Relaxed structures: bilayer WAg2Se4

The layers stand free in vacuum.

The bilayer (4 Ag, 8 Se and 2 W atoms), relaxed in r2SCAN+rVV10:
14
Lattice="5.979 0 0 0 5.979 0 0 0 22.68" pbc="T T F"
Se 1.31 1.31 7.238
Se 4.669 4.669 7.238
W 0 0 8.718
Ag 2.989 0 8.737
Ag 0 2.989 8.737
Se 4.679 1.3 10.222
Se 1.3 4.679 10.222
Se 1.69 1.69 12.458
Se 4.289 4.289 12.458
Ag 2.989 0 13.943
Ag 0 2.989 13.943
W 2.989 2.989 13.962
Se 4.299 1.68 15.442
Se 1.68 4.299 15.442

One layer alone (2 Ag, 4 Se and 1 W atoms), relaxed in r2SCAN+rVV10:
7
Lattice="5.979 0 0 0 5.979 0 0 0 22.68" pbc="T T F"
Se 1.685 1.685 12.459
Se 4.294 4.294 12.459
Ag 2.989 0 13.949
Ag 0 2.989 13.949
W 2.989 2.989 13.951
Se 4.295 1.684 15.441
Se 1.684 4.295 15.441
